Relaxed structures from a DFT study of an O vacancy near the interface of amorphous HfO2 on amorphous In2O3

They can include metastable forms and reference structures, such as a clean host or a free molecule. Learned potentials proposed many of the starting structures, and made any amorphous part.

A periodic cell (Hf40In52O157), relaxed in r2SCAN:
249
Lattice="11 0 0 0 11 0 0 0 26.2338" pbc="T T T"
O 10.879 9.62 0.051
Hf 7.66 8.034 0.223
O 9.571 7.204 0.294
O 5.788 9.24 0.297
Hf 5.828 5.239 0.373
O 1.422 1.022 0.504
O 10.958 4.569 0.495
In 1.871 5.616 0.498
O 4.082 6.176 0.55
In 9.554 0.172 0.65
O 7.471 1.201 0.885
O 2.713 3.67 0.954
O 2.809 9.782 1.078
In 3.993 8.103 1.292
In 5.739 0.086 1.365
In 0.737 2.885 1.463
O 8.5 9.489 1.531
O 6.758 6.786 1.58
O 4.081 1.31 1.676
In 10.934 8.337 1.833
O 9.911 1.844 1.897
In 7.904 3.066 1.961
O 1.823 7.28 1.996
O 5.77 4.17 2.144
In 2.21 0.222 2.472
In 3.916 3.122 2.742
O 1.016 4.839 2.933
O 0.272 10.221 3.038
O 8.241 4.777 3.142
O 1.803 2.158 3.193
O 4.436 7.42 3.329
O 5.851 10.249 3.31
In 7.732 9.208 3.404
In 10.143 5.435 3.548
In 6.39 5.987 3.497
O 10.044 7.566 3.613
O 7.816 2.077 3.786
In 2.408 6.393 3.821
In 9.877 1.179 3.938
O 3.489 4.551 4.245
O 4.564 2.034 4.547
O 10.269 3.211 4.517
O 7.247 7.618 4.515
O 2.8 10.557 4.471
In 6.361 0.856 4.729
In 1.397 3.595 4.708
In 4.335 8.986 4.825
O 8.303 10.663 4.796
In 0.885 9.631 5.045
O 2.32 8.021 5.226
In 8.266 3.65 5.348
O 6.44 5.037 5.426
O 9.363 5.472 5.622
O 1.226 5.576 5.598
O 10.807 0.49 5.679
In 9.038 7.492 5.714
In 4.825 3.735 5.803
In 3.277 0.873 6.116
O 5.186 10.659 6.156
O 6.867 2.352 6.261
O 1.912 2.554 6.412
O 10.46 8.877 6.467
O 4.667 7.913 6.652
In 9.097 10.517 6.739
In 2.658 6.723 7.004
In 10.774 4.963 7.133
In 6.052 6.34 7.211
O 7.635 7.902 7.212
O 4.22 5.192 7.255
O 4.299 2.34 7.415
O 9.741 3.103 7.416
In 0.398 1.596 7.534
O 1.963 10.898 7.586
In 6.096 1.403 7.928
In 5.76 9.332 7.924
O 7.468 10.755 8.09
O 1.639 5.035 8.167
O 10.139 6.54 8.33
O 10.216 0.101 8.44
In 3.042 3.608 8.539
O 7.343 5.152 8.613
O 1.774 7.703 8.605
In 0.428 9.255 8.615
O 4.763 10.978 9.009
In 8.307 7.18 9.13
O 5.979 7.627 9.141
In 8.743 3.477 9.319
O 1.573 2.173 9.365
In 2.704 0.338 9.596
O 6.683 2.392 9.661
O 9.599 8.87 9.728
In 0.785 6.081 9.754
O 10.495 4.381 9.938
In 8.668 10.812 10.019
O 4.097 4.17 10.206
In 6.089 4.496 10.203
O 1.386 9.99 10.462
O 9.379 1.815 10.645
In 5.613 0.805 10.89
O 6.697 9.991 10.875
In 0.388 2.904 11.075
O 7.94 7.316 11.226
In 5.704 7.997 11.203
O 7.891 4.289 11.312
O 3.596 7.428 11.282
O 3.63 1.085 11.36
O 1.691 4.747 11.54
O 0.49 7.168 11.485
O 5.761 5.889 11.775
In 9.712 8.282 11.84
In 2.027 8.615 11.883
In 3.681 5.413 11.968
O 9.052 10.303 12.086
In 8.304 2.6 12.423
O 6.756 1.203 12.528
O 0.987 1.624 12.752
In 7.702 5.858 12.776
O 10.252 3.697 12.868
In 3.07 2.216 13.021
In 0.251 5.524 12.974
O 4.441 3.709 13.146
O 5.833 8.682 13.229
In 7.207 10.259 13.232
In 10.527 0.039 13.305
O 0.213 9.078 13.319
O 9.524 6.805 13.439
O 3.123 9.091 13.584
O 9.28 1.593 14.024
O 7.203 3.53 14.169
O 3.993 6.101 14.196
O 1.581 3.995 14.257
O 3.653 1.032 14.617
Hf 0.129 2.691 14.612
O 6.73 6.052 14.608
Hf 4.525 8.116 14.742
O 8.716 9.29 14.702
Hf 5.394 4.357 14.815
O 0.794 6.487 14.766
In 2.241 10.457 14.843
O 0.504 0.581 15.149
Hf 10.438 8.058 15.134
O 6.889 0.383 15.157
Hf 2.429 5.54 15.542
Hf 7.931 2.239 15.602
O 9.681 3.677 15.648
O 1.19 8.869 15.744
O 6.157 8.451 15.893
O 3.583 3.884 15.959
O 3.852 9.786 16.109
Hf 4.92 0.649 16.204
O 5.89 2.636 16.26
O 9.236 6.569 16.298
O 3.335 7.214 16.362
Hf 7.145 6.863 16.462
Hf 8.074 10.108 16.487
O 9.125 0.87 16.598
O 0.872 2.479 16.625
O 5.688 5.387 16.726
O 10.05 9.438 16.914
Hf 9.394 4.765 17.289
Hf 0.067 0.783 17.403
O 1.715 5.087 17.388
Hf 2.255 8.55 17.396
O 8.03 3.264 17.464
O 6.245 10.749 17.483
O 3.645 1.2 17.636
Hf 2.553 3.153 17.654
O 7.852 8.399 17.777
O 1.507 10.447 17.892
Hf 6.226 4.001 18.001
O 0.639 7.514 18.146
O 7.639 5.633 18.257
O 4.385 3.461 18.577
O 10.585 4.466 18.811
Hf 9.886 8.637 18.797
O 8.463 10.412 18.829
O 1.475 1.698 18.968
O 10.06 1.566 19.068
Hf 6.558 9.695 19.12
O 3.154 9.076 19.211
Hf 2.907 0.184 19.366
Hf 1.187 5.84 19.37
O 5.827 7.855 19.359
O 3.123 6.293 19.577
O 2.109 3.911 19.656
O 9.051 7.197 19.913
O 4.957 10.755 19.892
Hf 0.214 2.936 20.146
O 6.138 4.452 20.099
Hf 7.138 6.405 20.201
O 10.466 9.893 20.262
Hf 8.93 0.59 20.449
Hf 4.072 3.671 20.542
Hf 4.007 7.699 20.495
O 7.191 1.787 20.594
O 0.499 7.407 20.666
O 3.621 1.711 20.811
O 7.176 10.223 21.068
O 0.26 4.898 21.215
O 1.875 10.763 21.209
O 8.42 5.129 21.294
O 9.554 2.478 21.39
Hf 5.611 0.768 21.542
O 5.452 6.646 21.461
Hf 0.82 9.097 21.719
Hf 7.419 3.489 21.808
Hf 9.892 6.522 21.835
O 1.048 2.462 22.013
O 3.166 4.694 22.009
O 7.785 7.563 22.011
O 2.769 8.092 22.041
O 5.347 2.824 22.164
O 9.303 0.107 22.415
O 9.994 8.516 22.637
O 4.226 10.847 22.663
Hf 2.435 1.054 22.797
Hf 8.033 9.524 22.886
Hf 1.3 4.407 23.029
O 6.401 4.776 23.163
O 0.68 6.456 23.201
Hf 10.151 1.776 23.337
Hf 6.391 6.789 23.334
O 6.734 0.348 23.491
O 8.137 2.794 23.535
O 6.141 8.822 23.596
Hf 4.401 4.359 23.658
O 2.947 2.803 23.834
O 1.126 9.054 23.827
O 0.761 0.627 23.878
O 9.273 6.288 23.912
O 4.471 6.427 23.886
O 10.73 3.634 24.048
Hf 2.569 7.294 23.971
Hf 4.967 10.231 24.466
O 2.469 5.2 24.551
O 3.14 0.389 24.737
Hf 10.455 7.885 24.686
O 8.56 8.985 24.811
O 3.47 8.857 24.969
O 9.153 1.133 25.09
Hf 7.237 1.839 25.07
In 9.446 4.789 25.341
O 6.853 6.51 25.332
O 5.104 3.665 25.453
Hf 1.75 10.174 25.529
O 5.432 0.917 25.575
O 1.246 7.35 25.637
In 3.464 2.121 25.927
O 7.759 3.808 26.172

A periodic cell (Hf40In52O157, charge +2), relaxed in r2SCAN:
249
Lattice="11 0 0 0 11 0 0 0 26.2338" pbc="T T T"
O 10.938 9.512 0.079
O 0.183 4.518 0.22
Hf 5.378 5.601 0.21
Hf 7.763 8.181 0.238
O 5.923 9.451 0.165
O 9.574 7.176 0.305
In 9.873 0.266 0.569
O 1.14 0.796 0.617
O 7.816 0.918 0.699
O 3.732 6.55 0.74
In 1.603 5.93 0.868
O 2.943 3.138 1.156
O 3.063 9.956 1.172
In 5.966 0.227 1.32
In 0.812 2.889 1.405
In 4.42 8.399 1.616
O 8.644 9.439 1.685
O 9.933 1.993 1.838
O 6.51 7.464 1.832
In 7.907 2.918 1.943
O 5.626 4.772 2.023
In 10.584 8.438 2.038
O 5.884 2.025 2.347
O 1.367 7.419 2.377
In 1.953 0.031 2.555
In 4.262 3.321 2.75
O 1.041 4.718 2.688
O 8.334 4.761 2.935
O 5.681 10.179 3.136
O 1.367 1.894 3.31
O 0.131 10.186 3.272
In 6.669 5.971 3.428
In 7.499 9.059 3.392
O 4.164 7.663 3.569
In 10.213 5.369 3.691
O 9.634 7.449 3.676
In 10.166 1.339 3.854
O 8.094 2.017 3.904
In 2.36 6.587 4.035
O 3.416 4.644 4.254
In 6.295 0.959 4.481
O 4.337 2.141 4.54
O 2.711 10.542 4.516
O 10.338 3.351 4.595
In 1.498 3.606 4.594
O 6.992 7.584 4.724
O 7.949 10.462 4.864
In 4.317 9.114 5.067
O 6.449 4.978 5.333
O 0.862 5.586 5.256
In 0.916 9.74 5.373
In 8.306 3.539 5.474
O 2.292 8.057 5.622
O 10.623 0.529 5.708
In 8.938 7.509 5.717
In 4.804 3.795 5.821
O 9.159 5.467 5.762
In 3.202 0.995 6.047
O 5.107 10.893 6.016
O 6.694 2.378 6.154
O 1.782 2.634 6.42
O 10.362 8.873 6.514
In 8.957 10.529 6.652
O 4.756 8.104 6.896
In 10.746 4.98 7.08
In 6.155 6.38 7.055
O 4.302 5.325 7.22
O 9.638 3.064 7.333
O 7.666 7.902 7.346
O 4.205 2.417 7.393
In 2.908 6.949 7.351
O 1.857 10.876 7.389
In 0.287 1.568 7.507
In 5.952 1.305 7.752
O 1.674 5.161 8
O 7.414 10.785 8.049
O 10.14 0.012 8.403
O 10.204 6.574 8.363
In 5.914 9.233 8.351
In 2.903 3.589 8.504
O 7.378 5.045 8.516
In 0.217 9.088 8.659
O 1.787 7.758 8.851
O 4.62 10.935 8.878
In 8.307 6.996 9.189
O 5.97 7.3 9.219
O 1.508 2.103 9.3
In 8.671 3.368 9.256
In 2.589 0.238 9.493
O 6.582 2.306 9.521
O 10.524 4.239 9.705
In 0.785 5.986 9.769
O 9.47 8.793 9.786
In 8.616 10.755 9.987
O 4.029 4.175 10.114
In 6.033 4.48 10.077
O 1.264 9.972 10.446
O 6.567 9.816 10.451
O 9.331 1.734 10.597
In 5.558 0.701 10.742
In 0.322 2.862 11.042
O 3.584 0.98 11.246
O 7.853 4.171 11.188
O 7.918 7.166 11.271
O 3.574 7.337 11.296
In 5.706 7.809 11.259
O 1.628 4.7 11.457
O 0.43 7.116 11.476
O 5.743 5.714 11.802
In 1.99 8.559 11.823
In 9.643 8.21 11.893
In 3.641 5.313 11.951
O 8.931 10.229 12.08
O 6.723 1.015 12.376
In 8.221 2.493 12.353
O 0.963 1.605 12.701
O 10.193 3.674 12.78
In 7.73 5.654 12.784
In 3.081 2.065 12.935
In 0.233 5.486 12.99
O 4.356 3.628 13.125
O 5.799 8.699 13.167
In 10.482 0 13.254
O 0.166 9.05 13.301
In 7.194 10.21 13.362
O 9.5 6.73 13.465
O 3.074 9.045 13.541
O 9.249 1.563 13.963
O 7.174 3.482 14.049
O 1.497 4.029 14.232
O 3.997 6.058 14.179
O 3.648 0.966 14.579
Hf 0.105 2.663 14.574
O 6.758 5.986 14.589
O 0.808 6.509 14.738
Hf 4.483 8.092 14.724
O 8.708 9.264 14.736
Hf 5.354 4.333 14.778
In 2.215 10.408 14.827
O 6.89 0.389 15.149
O 0.485 0.552 15.089
Hf 10.446 8.036 15.147
Hf 2.413 5.527 15.53
Hf 7.932 2.257 15.571
O 9.659 3.675 15.595
O 6.138 8.416 15.826
O 1.185 8.845 15.768
O 3.56 3.858 15.912
O 3.849 9.76 16.082
Hf 4.91 0.628 16.187
O 5.896 2.647 16.2
O 9.263 6.574 16.302
O 3.33 7.204 16.33
Hf 7.152 6.853 16.421
Hf 8.088 10.125 16.518
O 9.126 0.891 16.563
O 0.872 2.45 16.575
O 5.677 5.388 16.689
O 10.069 9.483 16.94
Hf 9.404 4.76 17.273
Hf 0.08 0.746 17.37
O 8.029 3.269 17.43
O 1.723 5.079 17.374
Hf 2.284 8.534 17.421
O 6.232 10.716 17.465
O 3.66 1.191 17.612
Hf 2.555 3.132 17.621
O 7.832 8.394 17.758
O 1.555 10.43 17.872
Hf 6.234 4.023 17.974
O 7.648 5.641 18.233
O 0.657 7.517 18.174
O 4.396 3.46 18.526
O 10.601 4.462 18.791
Hf 9.908 8.632 18.803
O 8.454 10.407 18.816
O 1.498 1.68 18.934
O 10.089 1.544 19.014
Hf 6.557 9.682 19.123
O 3.181 9.038 19.254
Hf 2.924 0.161 19.357
Hf 1.211 5.839 19.38
O 5.839 7.844 19.442
O 2.127 3.899 19.623
O 3.158 6.275 19.588
O 9.087 7.175 19.902
O 4.97 10.77 19.872
Hf 0.243 2.929 20.1
O 6.136 4.491 20.067
Hf 7.158 6.407 20.218
O 10.499 9.879 20.251
Hf 8.943 0.606 20.408
Hf 4.087 3.677 20.487
O 7.21 1.798 20.568
Hf 4.039 7.646 20.573
O 0.548 7.408 20.716
O 3.66 1.71 20.786
O 7.171 10.243 21.068
O 0.304 4.927 21.191
O 1.936 10.741 21.21
O 9.59 2.491 21.301
O 8.438 5.146 21.307
Hf 5.619 0.792 21.5
O 5.505 6.634 21.613
Hf 0.857 9.095 21.75
Hf 7.461 3.487 21.795
Hf 9.906 6.543 21.848
O 3.215 4.759 21.937
O 1.094 2.458 21.977
O 7.84 7.611 21.985
O 5.389 2.875 22.115
O 2.81 8.026 22.129
O 9.341 0.12 22.352
O 10.034 8.536 22.669
O 4.287 10.908 22.71
Hf 2.491 1.055 22.774
Hf 8.066 9.564 22.873
Hf 1.33 4.46 23.004
Hf 10.265 1.782 23.229
O 6.517 4.765 23.23
O 0.58 6.439 23.316
Hf 6.643 6.766 23.442
O 8.229 2.731 23.451
Hf 4.472 4.457 23.537
O 6.801 0.308 23.551
O 6.201 8.798 23.637
O 3.046 2.837 23.739
O 0.852 0.593 23.83
O 10.734 3.661 23.929
O 9.091 6.317 23.915
O 1.177 9.027 23.865
Hf 2.661 7.302 24.086
O 4.693 6.425 24.21
O 2.573 5.243 24.422
Hf 5.066 10.261 24.513
Hf 10.493 7.886 24.714
O 3.176 0.436 24.831
O 8.621 9.036 24.823
O 9.402 1.117 24.969
Hf 7.483 1.761 25.041
O 3.547 8.924 24.975
In 9.463 4.745 25.292
O 4.978 3.927 25.471
O 5.486 1.111 25.645
O 6.905 6.575 25.559
Hf 1.83 10.116 25.561
In 3.656 2.261 25.701
O 1.315 7.416 25.68
O 7.934 3.561 26.109

A periodic cell (Hf40In52O157, charge +2), relaxed in r2SCAN:
249
Lattice="11 0 0 0 11 0 0 0 26.2338" pbc="T T T"
O 10.896 9.645 0.093
Hf 7.663 8.033 0.22
O 9.582 7.23 0.328
Hf 5.831 5.235 0.377
O 5.799 9.226 0.361
O 1.453 1.042 0.509
O 10.925 4.575 0.542
In 1.86 5.621 0.497
In 9.518 0.156 0.626
O 4.08 6.167 0.596
O 7.462 1.187 0.891
O 2.701 3.68 0.964
O 2.827 9.8 1.1
In 3.996 8.111 1.268
In 5.713 0.092 1.359
In 0.734 2.875 1.449
O 6.772 6.784 1.604
O 8.523 9.479 1.571
O 4.082 1.33 1.697
In 10.913 8.345 1.842
O 9.917 1.811 1.893
In 7.912 3.044 1.959
O 1.8 7.297 2.01
O 5.775 4.174 2.168
In 2.211 0.237 2.472
In 3.908 3.145 2.737
O 1.033 4.854 2.952
O 0.275 10.231 3.082
O 1.792 2.164 3.202
O 8.252 4.744 3.162
O 4.423 7.459 3.339
O 5.835 10.264 3.322
In 7.684 9.192 3.394
In 10.149 5.418 3.523
In 6.414 5.966 3.494
O 10.057 7.542 3.631
O 7.84 2.049 3.786
In 2.406 6.413 3.818
In 9.901 1.153 3.918
O 3.499 4.572 4.244
O 4.566 2.05 4.549
O 10.281 3.19 4.496
O 7.263 7.603 4.519
O 2.802 10.571 4.479
In 6.365 0.864 4.721
In 1.397 3.61 4.709
In 4.328 9.004 4.83
O 8.297 10.628 4.79
In 0.906 9.648 5.074
O 2.324 8.032 5.241
In 8.299 3.633 5.348
O 6.459 5.041 5.425
O 9.396 5.452 5.623
O 1.242 5.583 5.613
O 10.789 0.487 5.679
In 9.063 7.467 5.697
In 4.834 3.756 5.792
In 3.285 0.897 6.105
O 5.188 10.678 6.141
O 6.873 2.357 6.246
O 1.899 2.558 6.408
O 10.462 8.87 6.448
O 4.691 7.939 6.643
In 9.095 10.499 6.724
In 2.666 6.717 7.002
In 10.784 4.954 7.166
O 4.238 5.213 7.237
In 6.068 6.356 7.202
O 7.673 7.898 7.201
O 4.302 2.363 7.393
O 9.726 3.09 7.38
In 0.393 1.583 7.526
O 1.965 10.898 7.537
In 6.089 1.407 7.903
In 5.771 9.339 7.943
O 7.463 10.763 8.035
O 1.664 5.039 8.163
O 10.167 6.56 8.331
O 10.214 0.079 8.42
In 3.041 3.597 8.543
O 7.348 5.146 8.59
O 1.786 7.703 8.589
In 0.403 9.214 8.625
O 4.748 10.988 8.958
In 8.321 7.165 9.127
O 5.984 7.61 9.115
O 1.573 2.155 9.34
In 8.734 3.459 9.305
In 2.694 0.318 9.57
O 6.683 2.385 9.63
O 9.585 8.869 9.721
O 10.523 4.339 9.839
In 0.819 6.064 9.769
In 8.661 10.804 10.015
O 4.101 4.17 10.19
In 6.09 4.496 10.192
O 1.393 9.966 10.43
O 9.369 1.803 10.614
O 6.699 9.98 10.743
In 5.612 0.778 10.867
In 0.381 2.902 11.067
O 7.94 7.299 11.21
In 5.713 7.986 11.188
O 3.634 1.079 11.315
O 7.899 4.278 11.276
O 3.593 7.426 11.262
O 1.681 4.76 11.505
O 0.478 7.172 11.47
O 5.764 5.882 11.759
In 9.7 8.278 11.848
In 2.022 8.611 11.89
In 3.679 5.415 11.971
O 9.035 10.297 12.078
In 8.298 2.595 12.412
O 6.766 1.174 12.489
O 0.992 1.628 12.734
O 10.248 3.701 12.825
In 7.704 5.838 12.775
In 3.079 2.195 12.998
In 0.252 5.527 12.983
O 4.426 3.708 13.128
O 5.834 8.711 13.186
In 10.499 0.021 13.339
O 0.22 9.078 13.3
In 7.217 10.264 13.271
O 9.517 6.801 13.432
O 3.13 9.101 13.572
O 9.281 1.605 14.011
O 7.198 3.531 14.136
O 1.559 4.029 14.241
O 3.991 6.11 14.179
O 3.665 1.032 14.6
Hf 0.131 2.699 14.603
O 6.723 6.055 14.595
Hf 4.53 8.13 14.735
O 8.749 9.334 14.688
Hf 5.386 4.361 14.808
O 0.796 6.51 14.759
In 2.249 10.466 14.842
O 0.512 0.594 15.139
Hf 10.444 8.067 15.145
O 6.896 0.4 15.152
Hf 2.43 5.556 15.541
Hf 7.935 2.257 15.597
O 9.678 3.692 15.627
O 1.191 8.886 15.741
O 6.188 8.473 15.847
O 3.575 3.894 15.943
O 3.866 9.794 16.098
Hf 4.922 0.661 16.204
O 5.894 2.655 16.246
O 9.233 6.581 16.289
O 3.342 7.235 16.345
Hf 7.147 6.873 16.454
Hf 8.077 10.121 16.495
O 9.129 0.885 16.591
O 0.87 2.496 16.613
O 5.688 5.397 16.715
O 10.045 9.436 16.917
Hf 9.398 4.774 17.283
Hf 0.071 0.803 17.405
O 1.721 5.105 17.388
Hf 2.257 8.562 17.398
O 8.033 3.278 17.455
O 6.248 10.758 17.478
O 3.642 1.214 17.628
Hf 2.553 3.167 17.652
O 7.84 8.407 17.777
O 1.509 10.459 17.886
Hf 6.226 4.016 17.997
O 0.643 7.528 18.151
O 7.64 5.645 18.253
O 4.382 3.479 18.573
O 10.586 4.478 18.811
Hf 9.885 8.647 18.805
O 8.463 10.42 18.831
O 1.472 1.713 18.96
O 10.06 1.574 19.072
Hf 6.556 9.707 19.123
O 3.155 9.084 19.214
Hf 2.904 0.197 19.362
Hf 1.187 5.852 19.374
O 5.824 7.868 19.373
O 3.126 6.292 19.593
O 2.104 3.921 19.66
O 9.052 7.204 19.921
O 4.956 10.78 19.879
Hf 0.21 2.949 20.147
O 6.138 4.466 20.098
Hf 7.138 6.415 20.198
O 10.462 9.9 20.273
Hf 8.928 0.599 20.453
Hf 4.066 3.695 20.538
Hf 4.005 7.707 20.502
O 7.192 1.799 20.6
O 0.5 7.418 20.676
O 3.619 1.728 20.811
O 7.168 10.233 21.079
O 0.254 4.909 21.226
O 1.875 10.773 21.211
O 8.411 5.146 21.311
O 9.551 2.489 21.396
Hf 5.602 0.791 21.525
O 5.453 6.653 21.474
Hf 0.818 9.109 21.726
Hf 7.417 3.502 21.813
Hf 9.891 6.534 21.84
O 1.039 2.47 22.024
O 3.161 4.704 22.025
O 7.787 7.579 22.023
O 2.772 8.102 22.056
O 5.343 2.843 22.166
O 9.3 0.118 22.424
O 9.996 8.524 22.655
O 4.231 10.852 22.659
Hf 2.43 1.063 22.795
Hf 8.038 9.53 22.893
Hf 1.298 4.417 23.034
O 6.404 4.778 23.192
O 0.676 6.466 23.22
Hf 10.157 1.784 23.332
Hf 6.392 6.79 23.335
O 6.731 0.364 23.508
O 8.141 2.814 23.548
O 6.162 8.824 23.644
Hf 4.402 4.362 23.663
O 2.946 2.807 23.846
O 1.131 9.057 23.845
O 0.76 0.629 23.884
O 9.27 6.296 23.94
O 4.473 6.43 23.908
Hf 2.573 7.299 23.978
O 10.742 3.632 24.075
Hf 4.962 10.246 24.448
O 2.463 5.207 24.569
O 3.137 0.389 24.733
Hf 10.46 7.884 24.696
O 8.58 9.013 24.841
O 3.48 8.857 25.001
O 9.147 1.148 25.095
Hf 7.229 1.832 25.054
In 9.439 4.768 25.335
O 6.851 6.515 25.352
O 5.095 3.667 25.473
Hf 1.756 10.175 25.53
O 5.419 0.912 25.589
O 1.25 7.362 25.656
In 3.455 2.128 25.924
O 7.753 3.814 26.2

A periodic cell (Hf40In52O157, charge +2), relaxed in r2SCAN:
249
Lattice="11 0 0 0 11 0 0 0 26.2338" pbc="T T T"
O 10.95 9.621 0.126
Hf 7.718 8.123 0.2
O 5.874 9.399 0.246
O 10.947 4.496 0.308
Hf 5.544 5.266 0.325
O 9.558 7.245 0.317
In 9.556 0.144 0.533
O 1.515 0.98 0.534
In 1.692 5.698 0.736
O 3.929 6.324 0.748
O 7.542 1.182 0.838
O 2.725 3.718 0.927
O 2.902 9.673 1.194
In 5.78 0.206 1.34
In 0.753 2.871 1.405
In 4.409 8.227 1.455
O 8.618 9.507 1.606
O 4.116 1.361 1.685
O 9.964 1.783 1.832
In 8.109 3.076 1.856
O 6.63 7.39 1.907
In 10.697 8.508 1.998
O 5.723 4.393 2.147
O 1.281 7.198 2.315
In 2.25 0.19 2.49
In 3.877 3.197 2.697
O 0.876 4.629 2.724
O 8.419 4.915 2.798
O 1.884 2.128 3.199
O 5.837 10.239 3.246
O 0.29 10.29 3.219
In 7.58 8.95 3.356
In 6.682 5.875 3.473
O 4.177 7.673 3.495
In 10.223 5.537 3.609
O 7.813 2.152 3.693
O 9.606 7.642 3.661
In 9.856 1.067 3.836
In 2.361 6.61 3.99
O 3.331 4.665 4.183
O 4.685 2.199 4.491
O 10.217 3.142 4.452
O 2.832 10.617 4.515
In 6.441 0.857 4.595
In 1.305 3.59 4.59
O 8.32 10.525 4.64
O 6.988 7.528 4.769
In 4.374 9.13 4.995
O 0.844 5.615 5.236
In 0.971 9.842 5.32
O 6.549 4.805 5.393
In 8.398 3.507 5.497
O 2.298 8.105 5.552
O 10.733 0.627 5.687
In 4.665 3.962 5.667
O 9.215 5.508 5.657
In 9.003 7.584 5.756
In 3.356 1.055 6.018
O 5.218 10.892 6.069
O 7.525 1.762 6.315
O 1.949 2.712 6.387
O 10.382 9.013 6.503
In 8.965 10.783 6.661
O 4.773 8.173 6.866
In 6.197 6.418 7.046
In 10.79 5.111 7.073
O 4.31 5.44 7.116
O 4.43 2.551 7.279
In 2.923 7.052 7.317
O 7.694 7.899 7.343
O 9.822 3.203 7.358
O 1.965 10.991 7.366
In 0.404 1.644 7.486
In 6.084 1.348 7.769
O 1.73 5.225 7.998
O 7.46 10.703 8.136
O 10.239 6.667 8.349
O 10.195 0.127 8.402
In 2.997 3.641 8.427
In 5.888 9.269 8.375
O 7.435 5.075 8.51
In 0.21 9.149 8.621
O 1.801 7.836 8.819
O 4.657 0.049 8.86
In 8.331 7.05 9.195
O 5.973 7.315 9.197
O 1.585 2.197 9.278
In 8.749 3.437 9.266
In 2.615 0.298 9.493
O 6.648 2.352 9.533
O 10.546 4.351 9.798
In 0.855 6.043 9.771
O 9.493 8.852 9.785
In 8.659 10.811 9.995
O 4.076 4.242 10.059
In 6.082 4.523 10.078
O 1.285 10.019 10.419
O 6.49 9.819 10.498
O 9.374 1.795 10.6
In 5.563 0.744 10.755
In 0.366 2.914 11.053
O 7.88 4.225 11.206
O 3.59 1.027 11.259
O 7.929 7.216 11.263
O 3.57 7.368 11.274
In 5.696 7.854 11.254
O 1.67 4.741 11.476
O 0.451 7.154 11.473
O 5.758 5.761 11.796
In 1.999 8.611 11.814
In 3.669 5.346 11.949
In 9.661 8.248 11.889
O 8.931 10.265 12.07
O 6.759 1.051 12.361
In 8.245 2.542 12.362
O 0.964 1.63 12.701
O 10.21 3.707 12.799
In 7.731 5.712 12.79
In 3.071 2.106 12.959
In 0.247 5.519 12.987
O 4.371 3.653 13.115
O 5.803 8.704 13.189
In 10.47 0.023 13.276
O 0.173 9.082 13.294
In 7.184 10.234 13.35
O 9.508 6.767 13.46
O 3.077 9.067 13.538
O 9.25 1.59 13.97
O 7.163 3.482 14.065
O 1.509 4.037 14.236
O 3.995 6.075 14.187
O 3.644 0.983 14.582
Hf 0.102 2.689 14.584
O 6.759 5.988 14.601
Hf 4.477 8.112 14.736
O 8.71 9.294 14.718
Hf 5.353 4.34 14.788
O 0.797 6.515 14.756
In 2.208 10.425 14.826
O 6.879 0.399 15.145
O 0.485 0.577 15.096
Hf 10.429 8.048 15.153
Hf 2.41 5.536 15.543
Hf 7.921 2.261 15.58
O 9.646 3.685 15.608
O 6.135 8.423 15.837
O 1.17 8.861 15.759
O 3.552 3.866 15.922
O 3.839 9.773 16.082
Hf 4.894 0.642 16.199
O 5.883 2.651 16.215
O 9.242 6.577 16.306
O 3.316 7.219 16.34
Hf 7.134 6.852 16.44
Hf 8.073 10.126 16.514
O 9.117 0.889 16.566
O 0.853 2.473 16.588
O 5.662 5.386 16.7
O 10.044 9.459 16.933
Hf 9.385 4.764 17.285
Hf 0.065 0.77 17.384
O 8.013 3.27 17.442
O 1.716 5.09 17.389
Hf 2.248 8.541 17.422
O 6.224 10.726 17.461
O 3.634 1.197 17.617
Hf 2.537 3.142 17.64
O 7.818 8.393 17.765
O 1.521 10.437 17.879
Hf 6.212 4.017 17.987
O 7.627 5.636 18.246
O 0.635 7.518 18.186
O 4.372 3.464 18.55
O 10.58 4.463 18.803
Hf 9.876 8.632 18.81
O 8.437 10.407 18.81
O 1.47 1.687 18.939
O 10.063 1.54 19.037
Hf 6.533 9.677 19.117
O 3.147 9.038 19.247
Hf 2.896 0.164 19.37
Hf 1.183 5.836 19.4
O 5.81 7.838 19.41
O 2.096 3.897 19.643
O 3.131 6.259 19.627
O 9.061 7.174 19.914
O 4.944 10.758 19.861
Hf 0.211 2.925 20.126
O 6.117 4.474 20.09
Hf 7.131 6.411 20.221
O 10.454 9.869 20.274
Hf 8.912 0.588 20.421
Hf 4.052 3.665 20.517
O 7.174 1.779 20.564
Hf 4.009 7.662 20.563
O 0.515 7.4 20.733
O 3.618 1.698 20.792
O 7.152 10.208 21.061
O 0.265 4.915 21.212
O 1.887 10.731 21.206
O 9.544 2.476 21.331
O 8.397 5.14 21.331
Hf 5.59 0.765 21.51
O 5.482 6.65 21.574
Hf 7.404 3.478 21.78
Hf 0.828 9.088 21.77
Hf 9.869 6.54 21.86
O 1.05 2.452 21.991
O 3.165 4.692 21.995
O 7.797 7.588 21.999
O 5.339 2.83 22.138
O 2.773 8.02 22.121
O 9.284 0.108 22.376
O 10.005 8.527 22.689
O 4.24 10.828 22.659
Hf 2.428 1.026 22.806
Hf 8.035 9.531 22.886
Hf 1.281 4.416 23.031
O 6.435 4.722 23.242
Hf 10.175 1.761 23.264
O 0.54 6.419 23.337
Hf 6.531 6.721 23.421
O 6.742 0.302 23.482
O 8.139 2.75 23.468
Hf 4.39 4.35 23.623
O 6.224 8.757 23.717
O 0.749 0.595 23.812
O 2.949 2.77 23.839
O 10.671 3.637 23.947
O 9.051 6.35 23.935
O 1.164 9.005 23.895
O 4.588 6.368 24.072
Hf 2.632 7.258 24.069
O 2.489 5.199 24.495
Hf 5.014 10.243 24.46
Hf 10.488 7.872 24.732
O 3.133 0.32 24.757
O 8.636 9.097 24.865
O 9.192 1.146 25.03
Hf 7.274 1.831 25.022
O 3.56 8.825 25
In 9.386 4.75 25.239
O 5.427 0.998 25.533
O 4.989 3.711 25.489
O 6.813 6.514 25.576
Hf 1.861 10.035 25.631
O 1.309 7.372 25.72
In 3.418 2.098 25.913
O 7.755 3.715 26.093
